Relaxed surfaces of Sr2BiSbO6 (R-3)

Miller indices refer to the conventional cell with roughly a = 6.0 Å, c = 14.3 Å. A slab's termination, or an adsorbate's site, needn't be the most stable one. Unless it was free, the lattice is the bulk crystal's, which may come from another functional.

A (11-20) slab (3 Bi, 18 O, 3 Sb and 6 Sr atoms), relaxed in r2SCAN with the first 12 atoms held:
30
Lattice="5.8716 0 0 -0.2696 8.3942 0 0 0 24.2178" pbc="T T F"
O 4.062 0.417 9.157
O 4.611 3.78 9.346
O 1.285 0.301 9.67
O 2.647 6.464 10.239
Sb 2.936 0 10.753
Sr 5.704 2.025 10.753
Bi 2.801 4.197 10.753
Sr -0.102 6.369 10.753
O 2.955 1.93 11.266
O 4.317 8.093 11.835
O 0.991 4.614 12.159
O 1.54 7.978 12.349
O 2.263 0.004 6.815
O 4.189 4.392 6.769
O 0.342 2.363 7.207
Bi 0.413 0.085 7.639
Sr 3.056 2.191 7.64
Sb -0.122 4.155 7.847
Sr 2.93 6.396 7.772
O 0.256 6.076 8.032
O 1.574 3.883 8.969
O 5.777 2.253 13.201
O 3.784 4.151 13.236
Sb 5.672 4.188 13.675
Sr 2.467 2.033 13.767
O 5.443 6.149 13.902
Bi 5.162 8.349 13.871
Sr 2.392 6.218 13.965
O 3.561 0.033 14.674
O 1.181 4.045 14.948

A (11-20) slab with H added as an adsorbate (3 Bi, 1 H, 18 O, 3 Sb and 6 Sr atoms, net moment 1 μB), relaxed in r2SCAN with the first 9 atoms held:
31
Lattice="5.8716 0 0 -0.2696 8.3942 0 0 0 24.2178" pbc="T T F"
O 2.263 0.004 6.815
O 4.189 4.392 6.769
O 0.342 2.363 7.207
Bi 0.413 0.085 7.639
Sr 3.056 2.191 7.64
Sb -0.122 4.155 7.847
Sr 2.93 6.396 7.772
O 0.256 6.076 8.032
O 1.574 3.883 8.969
O 4.171 0.676 9.352
O 4.715 3.853 9.457
O 1.27 0.207 9.608
O 3.012 6.589 10.257
Sb 2.987 0.101 10.777
Sr 0.02 2.114 10.779
Bi 2.826 4.252 10.78
Sr -0.165 6.444 10.784
O 2.669 1.981 11.342
O 0.907 4.54 11.97
O 4.363 8.245 12.064
O 1.487 7.928 12.237
O 4.062 4.492 12.68
O 5.66 2.263 13.262
Sr 3.057 2.338 13.722
Sb -0.005 4.27 13.737
Bi 0.029 0.054 13.777
Sr 2.697 6.255 13.752
O -0.097 6.295 13.945
O 1.746 4.142 14.618
O 3.718 0.096 14.841
H 3.863 0.081 15.794

A (11-20) slab with H added as an adsorbate (3 Bi, 1 H, 18 O, 3 Sb and 6 Sr atoms, net moment 1 μB), relaxed in r2SCAN with the first 9 atoms held:
31
Lattice="5.8716 0 0 -0.2696 8.3942 0 0 0 24.2178" pbc="T T F"
O 2.263 0.004 6.815
O 4.189 4.392 6.769
O 0.342 2.363 7.207
Bi 0.413 0.085 7.639
Sr 3.056 2.191 7.64
Sb -0.122 4.155 7.847
Sr 2.93 6.396 7.772
O 0.256 6.076 8.032
O 1.574 3.883 8.969
O 4.209 0.698 9.302
O 4.721 3.842 9.489
O 1.314 0.208 9.561
O 3.143 6.586 10.193
Sb 3.053 0.095 10.742
Sr 0.043 2.033 10.802
Bi 2.849 4.255 10.761
Sr -0.094 6.54 10.765
O 2.694 2.012 11.262
O 4.455 8.354 11.953
O 1.556 7.926 12.128
O 0.894 4.641 12.155
O 3.865 4.417 12.831
O -0.008 2.324 13.349
Sr 2.619 2.188 13.683
Sb 5.63 4.317 13.733
Sr 2.453 6.387 13.783
Bi 5.503 0.108 13.98
O 5.651 6.299 14.076
O 3.577 0.168 14.658
O 1.709 4.201 14.931
H 1.402 4.209 15.845

A (11-20) slab with H added as an adsorbate (3 Bi, 1 H, 18 O, 3 Sb and 6 Sr atoms, net moment 1 μB), relaxed in r2SCAN with the first 9 atoms held:
31
Lattice="5.8716 0 0 -0.2696 8.3942 0 0 0 24.2178" pbc="T T F"
O 2.263 0.004 6.815
O 4.189 4.392 6.769
O 0.342 2.363 7.207
Bi 0.413 0.085 7.639
Sr 3.056 2.191 7.64
Sb -0.122 4.155 7.847
Sr 2.93 6.396 7.772
O 0.256 6.076 8.032
O 1.574 3.883 8.969
O 4.036 0.683 9.307
O 4.674 3.819 9.434
O 1.188 0.207 9.59
O 3.002 6.546 10.177
Sb 2.899 0.071 10.768
Sr 5.786 2.012 10.797
Bi 2.72 4.223 10.755
Sr 5.62 6.516 10.772
O 2.508 1.985 11.367
O 4.6 0.046 11.852
O 0.839 4.499 11.913
O 1.435 7.795 12.144
O 4.708 6.087 13.224
O 5.667 2.149 13.389
Sb 5.36 4.19 13.484
Sr 2.285 2.175 13.918
Sr 2.271 6.254 13.906
Bi 4.974 8.355 13.861
O 3.358 0.094 14.628
O 0.885 4.405 14.728
O 3.798 3.974 14.899
H 4.221 3.955 15.766

A (11-20) slab with H added as an adsorbate (3 Bi, 1 H, 18 O, 3 Sb and 6 Sr atoms, net moment 1 μB), relaxed in r2SCAN with the first 9 atoms held:
31
Lattice="5.8716 0 0 -0.2696 8.3942 0 0 0 24.2178" pbc="T T F"
O 2.263 0.004 6.815
O 4.189 4.392 6.769
O 0.342 2.363 7.207
Bi 0.413 0.085 7.639
Sr 3.056 2.191 7.64
Sb -0.122 4.155 7.847
Sr 2.93 6.396 7.772
O 0.256 6.076 8.032
O 1.574 3.883 8.969
O 4.185 0.661 9.431
O 4.677 3.891 9.547
O 1.304 0.21 9.592
O 2.976 6.522 10.214
Sr -0.103 6.491 10.628
Sr 0.042 2.046 10.69
Sb 2.967 0.049 10.808
Bi 2.869 4.212 10.755
O 2.602 1.95 11.396
O 4.333 8.033 12.069
O 1.431 7.863 12.174
O 0.687 4.704 12.26
O 5.244 2.285 13.079
Sb 5.66 4.108 13.843
Sr 2.503 6.449 13.813
Bi 5.524 0.263 13.88
Sr 2.71 2.184 13.892
O 3.811 4.408 14.063
O 0.095 6.091 14.593
O 3.686 0.129 14.754
O 0.987 3.419 15.087
H -0.104 6.042 15.537

A (11-20) slab with H added as an adsorbate (3 Bi, 1 H, 18 O, 3 Sb and 6 Sr atoms, net moment 1 μB), relaxed in r2SCAN with the first 9 atoms held:
31
Lattice="5.8716 0 0 -0.2696 8.3942 0 0 0 24.2178" pbc="T T F"
O 2.263 0.004 6.815
O 4.189 4.392 6.769
O 0.342 2.363 7.207
Bi 0.413 0.085 7.639
Sr 3.056 2.191 7.64
Sb -0.122 4.155 7.847
Sr 2.93 6.396 7.772
O 0.256 6.076 8.032
O 1.574 3.883 8.969
O 4.21 0.691 9.295
O 4.711 3.819 9.473
O 1.307 0.205 9.563
O 3.133 6.596 10.224
Sb 3.044 0.109 10.732
Bi 2.841 4.237 10.746
Sr 0.038 2.041 10.811
Sr -0.106 6.566 10.818
O 2.675 2.029 11.23
O 4.701 0.008 11.964
O 0.87 4.576 12.104
O 1.549 7.976 12.139
O 3.837 4.317 12.855
O 0.008 2.305 13.376
Sr 2.608 2.159 13.673
Sb 5.623 4.296 13.705
Sr 2.495 6.379 13.72
O 5.591 6.303 13.872
Bi 5.503 0.105 13.997
O 3.575 0.14 14.674
O 1.703 4.244 14.911
H 1.39 4.244 15.821

A (11-20) slab (3 Bi, 18 O, 3 Sb and 6 Sr atoms), relaxed in r2SCAN with the first 9 atoms held:
30
Lattice="5.8716 0 0 -0.2696 8.3942 0 0 0 24.2178" pbc="T T F"
O 2.263 0.004 6.815
O 4.189 4.392 6.769
O 0.342 2.363 7.207
Bi 0.413 0.085 7.639
Sr 3.056 2.191 7.64
Sb -0.122 4.155 7.847
Sr 2.93 6.396 7.772
O 0.256 6.076 8.032
O 1.574 3.883 8.969
O 4.135 0.659 9.275
O 4.632 3.772 9.408
O 1.263 0.202 9.569
O 3.081 6.566 10.21
Sb 2.991 0.089 10.742
Bi 2.769 4.194 10.747
Sr -0.022 2.032 10.766
Sr -0.183 6.606 10.775
O 2.58 2.011 11.259
O 0.658 4.462 11.761
O 4.672 0.089 11.888
O 1.542 7.886 12.158
O -0.054 2.293 13.332
O 3.696 4.057 13.358
O 5.149 6.227 13.391
Sb 5.601 4.273 13.482
Sr 2.433 2.078 13.816
Sr 2.513 6.276 13.825
Bi 5.446 0.035 13.891
O 3.562 0.073 14.66
O 1.109 4.415 14.749
